Relaxed surfaces of Mo3OsPt2 (P21/m)

Miller indices refer to the conventional cell with roughly a = 8.3 Å, b = 4.5 Å, c = 4.9 Å, beta = 90.1°. A slab's termination, or an adsorbate's site, needn't be the most stable one. Unless it was free, the lattice is the bulk crystal's, which may come from another functional.

A (001) slab (12 Mo, 4 Os and 8 Pt atoms), relaxed in r2SCAN:
24
Lattice="4.4563 0 0 0 8.2714 0 0 0 22.7213" pbc="T T F"
Pt 3.342 4.145 7.394
Pt 3.342 6.902 7.389
Os 3.342 1.4 7.506
Mo 1.114 0.065 8.117
Mo 1.114 2.67 8.107
Mo 1.114 5.565 8.067
Mo 3.342 2.733 9.743
Mo 3.342 5.551 9.699
Mo 3.342 8.255 9.741
Os 1.114 6.88 10.446
Pt 1.114 4.128 10.533
Pt 1.114 1.384 10.563
Pt 3.342 4.149 12.188
Pt 3.342 6.893 12.158
Os 3.342 1.398 12.275
Mo 1.114 0.022 12.98
Mo 1.114 2.726 13.022
Mo 1.114 5.544 12.979
Mo 3.342 5.607 14.614
Mo 3.342 8.213 14.604
Mo 3.342 2.713 14.654
Os 1.114 6.878 15.215
Pt 1.114 1.376 15.333
Pt 1.114 4.133 15.327

A (001) slab with H2O added as an adsorbate (2 H, 24 Mo, 1 O, 8 Os and 16 Pt atoms), relaxed in r2SCAN with the first 24 atoms held:
51
Lattice="-8.9125 0 0 -4.4563 -8.2714 0 0 0 22.7213" pbc="T T F"
Pt -10.027 -4.127 6.144
Pt -5.57 -4.127 6.144
Pt -5.57 -1.37 6.139
Pt -1.114 -1.37 6.139
Os -10.027 -6.872 6.256
Os -5.57 -6.872 6.256
Mo -7.798 -2.707 6.817
Mo -3.342 -2.707 6.817
Mo -12.255 -8.207 6.867
Mo -7.798 -8.207 6.867
Mo -7.798 -5.601 6.857
Mo -3.342 -5.601 6.857
Mo -10.027 -2.72 8.449
Mo -5.57 -2.72 8.449
Mo -10.027 -5.538 8.493
Mo -5.57 -5.538 8.493
Mo -5.57 -0.016 8.491
Mo -1.114 -0.016 8.491
Os -7.798 -1.392 9.196
Os -3.342 -1.392 9.196
Pt -12.255 -6.887 9.313
Pt -7.798 -6.887 9.313
Pt -7.798 -4.143 9.283
Pt -3.342 -4.143 9.283
Pt -10.036 -4.123 10.94
Pt -5.568 -4.125 10.939
Pt -5.567 -1.38 10.908
Pt -1.119 -1.379 10.909
Os -10.024 -6.876 11.026
Os -5.577 -6.878 11.031
Mo -7.809 -8.261 11.741
Mo -12.261 -8.243 11.727
Mo -7.809 -2.737 11.719
Mo -3.35 -2.713 11.74
Mo -3.343 -5.553 11.771
Mo -7.799 -5.539 11.769
Mo -10.022 -5.562 13.407
Mo -5.565 -5.56 13.407
Mo -9.993 -2.674 13.356
Mo -5.546 -2.669 13.361
Mo -5.552 -0.062 13.356
Mo -1.086 -0.058 13.351
Os -7.802 -1.395 13.953
Os -3.382 -1.39 14.034
Pt -12.243 -6.903 14.085
Pt -7.787 -6.887 14.083
Pt -3.33 -4.15 14.073
Pt -7.786 -4.136 14.074
O -2.873 -1.395 16.277
H -2.296 -2.16 16.417
H -2.31 -0.62 16.415

A (001) slab with H2O added as an adsorbate (2 H, 24 Mo, 1 O, 8 Os and 16 Pt atoms), relaxed in r2SCAN with the first 24 atoms held:
51
Lattice="-8.9125 0 0 -4.4563 -8.2714 0 0 0 22.7213" pbc="T T F"
Pt -10.027 -4.127 6.144
Pt -5.57 -4.127 6.144
Pt -5.57 -1.37 6.139
Pt -1.114 -1.37 6.139
Os -10.027 -6.872 6.256
Os -5.57 -6.872 6.256
Mo -7.798 -2.707 6.817
Mo -3.342 -2.707 6.817
Mo -12.255 -8.207 6.867
Mo -7.798 -8.207 6.867
Mo -7.798 -5.601 6.857
Mo -3.342 -5.601 6.857
Mo -10.027 -2.72 8.449
Mo -5.57 -2.72 8.449
Mo -10.027 -5.538 8.493
Mo -5.57 -5.538 8.493
Mo -5.57 -0.016 8.491
Mo -1.114 -0.016 8.491
Os -7.798 -1.392 9.196
Os -3.342 -1.392 9.196
Pt -12.255 -6.887 9.313
Pt -7.798 -6.887 9.313
Pt -7.798 -4.143 9.283
Pt -3.342 -4.143 9.283
Pt -10.027 -4.131 10.947
Pt -5.57 -4.127 10.94
Pt -5.57 -1.375 10.905
Pt -1.114 -1.386 10.903
Os -10.027 -6.869 11.034
Os -5.57 -6.877 11.03
Mo -12.264 -8.256 11.718
Mo -7.789 -8.256 11.718
Mo -7.798 -2.729 11.716
Mo -3.343 -2.729 11.716
Mo -7.823 -5.547 11.782
Mo -3.318 -5.547 11.782
Mo -5.57 -0.039 13.337
Mo -5.57 -5.581 13.388
Mo -10.027 -2.688 13.357
Mo -5.57 -2.63 13.355
Mo -1.114 -0.096 13.35
Mo -10.027 -5.518 13.503
Os -7.795 -1.391 13.958
Os -3.346 -1.391 13.958
Pt -12.296 -6.917 14.077
Pt -7.757 -6.917 14.077
Pt -7.74 -4.127 14.069
Pt -3.401 -4.127 14.069
O -10.027 -5.463 15.857
H -10.801 -6.007 16.082
H -9.252 -6.007 16.082

A (001) slab with NH3 added as an adsorbate (3 H, 24 Mo, 1 N, 8 Os and 16 Pt atoms), relaxed in r2SCAN with the first 24 atoms held:
52
Lattice="-8.9125 0 0 -4.4563 -8.2714 0 0 0 22.7213" pbc="T T F"
Pt -10.027 -4.127 6.144
Pt -5.57 -4.127 6.144
Pt -5.57 -1.37 6.139
Pt -1.114 -1.37 6.139
Os -10.027 -6.872 6.256
Os -5.57 -6.872 6.256
Mo -7.798 -2.707 6.817
Mo -3.342 -2.707 6.817
Mo -12.255 -8.207 6.867
Mo -7.798 -8.207 6.867
Mo -7.798 -5.601 6.857
Mo -3.342 -5.601 6.857
Mo -10.027 -2.72 8.449
Mo -5.57 -2.72 8.449
Mo -10.027 -5.538 8.493
Mo -5.57 -5.538 8.493
Mo -5.57 -0.016 8.491
Mo -1.114 -0.016 8.491
Os -7.798 -1.392 9.196
Os -3.342 -1.392 9.196
Pt -12.255 -6.887 9.313
Pt -7.798 -6.887 9.313
Pt -7.798 -4.143 9.283
Pt -3.342 -4.143 9.283
Pt -10.036 -4.123 10.94
Pt -5.569 -4.125 10.939
Pt -5.567 -1.38 10.907
Pt -1.117 -1.379 10.91
Os -10.023 -6.876 11.025
Os -5.576 -6.879 11.031
Mo -7.809 -8.26 11.735
Mo -12.263 -8.242 11.728
Mo -7.812 -2.737 11.72
Mo -3.351 -2.715 11.733
Mo -3.341 -5.555 11.769
Mo -7.8 -5.539 11.768
Mo -10.019 -5.563 13.406
Mo -5.56 -5.559 13.406
Mo -10 -2.67 13.357
Mo -5.534 -2.67 13.36
Mo -5.546 -0.059 13.357
Mo -1.086 -0.058 13.354
Os -7.8 -1.395 13.95
Pt -12.239 -6.904 14.086
Pt -7.781 -6.882 14.081
Pt -3.324 -4.155 14.071
Pt -7.782 -4.134 14.072
Os -3.388 -1.388 14.056
N -3.004 -1.395 16.252
H -2.032 -1.162 16.43
H -3.194 -2.31 16.646
H -3.593 -0.709 16.71

A (001) slab with NH3 added as an adsorbate (3 H, 24 Mo, 1 N, 8 Os and 16 Pt atoms), relaxed in r2SCAN with the first 24 atoms held:
52
Lattice="-8.9125 0 0 -4.4563 -8.2714 0 0 0 22.7213" pbc="T T F"
Pt -10.027 -4.127 6.144
Pt -5.57 -4.127 6.144
Pt -5.57 -1.37 6.139
Pt -1.114 -1.37 6.139
Os -10.027 -6.872 6.256
Os -5.57 -6.872 6.256
Mo -7.798 -2.707 6.817
Mo -3.342 -2.707 6.817
Mo -12.255 -8.207 6.867
Mo -7.798 -8.207 6.867
Mo -7.798 -5.601 6.857
Mo -3.342 -5.601 6.857
Mo -10.027 -2.72 8.449
Mo -5.57 -2.72 8.449
Mo -10.027 -5.538 8.493
Mo -5.57 -5.538 8.493
Mo -5.57 -0.016 8.491
Mo -1.114 -0.016 8.491
Os -7.798 -1.392 9.196
Os -3.342 -1.392 9.196
Pt -12.255 -6.887 9.313
Pt -7.798 -6.887 9.313
Pt -7.798 -4.143 9.283
Pt -3.342 -4.143 9.283
Pt -10.027 -4.127 10.94
Pt -5.571 -4.132 10.948
Pt -5.57 -1.384 10.901
Pt -1.114 -1.375 10.903
Os -10.026 -6.877 11.03
Os -5.57 -6.869 11.03
Mo -12.245 -8.255 11.718
Mo -7.81 -8.255 11.718
Mo -7.8 -2.728 11.713
Mo -3.342 -2.728 11.714
Mo -7.773 -5.548 11.783
Mo -3.37 -5.548 11.782
Mo -5.568 -0.106 13.348
Mo -1.112 -0.043 13.331
Mo -10.024 -5.581 13.385
Mo -5.569 -2.698 13.358
Mo -10.024 -2.625 13.357
Mo -5.569 -5.523 13.538
Os -7.799 -1.395 13.959
Os -3.339 -1.396 13.959
Pt -12.207 -6.922 14.076
Pt -7.844 -6.922 14.078
Pt -7.869 -4.123 14.069
Pt -3.268 -4.123 14.067
N -5.577 -5.535 15.858
H -5.346 -6.453 16.222
H -6.497 -5.271 16.205
H -4.899 -4.865 16.212
